Crystal record: TaTi3V6Cu2 (R3m)

TaTi3V6Cu2 was modelled from Ti2V3Fe (R-3m; itself a constructed crystal) by replacing Fe by Cu, then replacing 25% of the Ti by Ta in an ordered pattern.

How was it computed?
The geometry is from r2SCAN (our DFT code, 500 eV cutoff) under symmetry constraints. Values from the hybrid HSE06 (our DFT code), PBEsol (our DFT code) and the machine-learned potential PET-OMAD-S follow a separate relaxation.

Computing times, on virtual CPUs of a shared AMD EPYC server
Method | k-points | One run
r2SCAN (our DFT code) | 8×8×8 | 3 min on 1 CPU
r2SCAN (VASP) | 8×8×8 | not given
PBEsol (our DFT code) | 8×8×8 | 1.8 min on 1 CPU
r2SCAN+SOC (our DFT code) | 8×8×8 | 2 min on 4 CPUs
HSE06 (our DFT code) | 8×8×8 | 78 s on 16 CPUs
PET-OMAD-S | n/a | under 1 s on 1 CPU
One run is the wall time to compute the 12-atom cell from scratch, at fixed geometry with those k-points, plus any analysis of its bands, orbitals and charges, which differs between methods.

HSE06 tends to make a metal's bands too wide and its moments too large, so a GGA is often nearer to measurement. The density of states is a broadened average over interpolated bands, and can be 20% or more from the value at the Fermi level itself.

Where are the atoms?
The crystal is trigonal, R3m (No. 160, hexagonal axes), with a = 4.860 Å, c = 25.305 Å. Its sites are Ta 3a (0, 0, 0.1861); Ti 3a (0, 0, 0.6861), 3a (0, 0, 0.3146), 3a (0, 0, 0.8149); V 9b (0.1658, 0.3317, 0.0833), 9b (0.0004, 0.5002, 0.2497); Cu 3a (0, 0, 0.9997), 3a (0, 0, 0.4997).

What does the calculation predict?
Property | r2SCAN | HSE06 | PBEsol | PET-OMAD-S
Formation energy (eV/atom) | 0.002 | 0.050 | −0.006 | 0.006
Volume per atom (Å³) | 14.38 | 14.27 | 14.07 | 14.01
Bulk modulus (GPa) | n/a | n/a | n/a | 154
Density of states within 0.4 eV of E_F (states/eV per atom) | 1.12 | 0.82 | 1.17 | n/a

It has no band gap in r2SCAN, and the states at the Fermi level are mainly V d and Ti d. It has none in HSE06 either.

What is known of its stability?
At 0 K, PET-OMAD-S finds no imaginary vibration in a supercell of 48 atoms. Its r2SCAN energy of mixing from Ti2V3Cu and Ta2V3Cu in the R-3m structure is +3 meV/atom.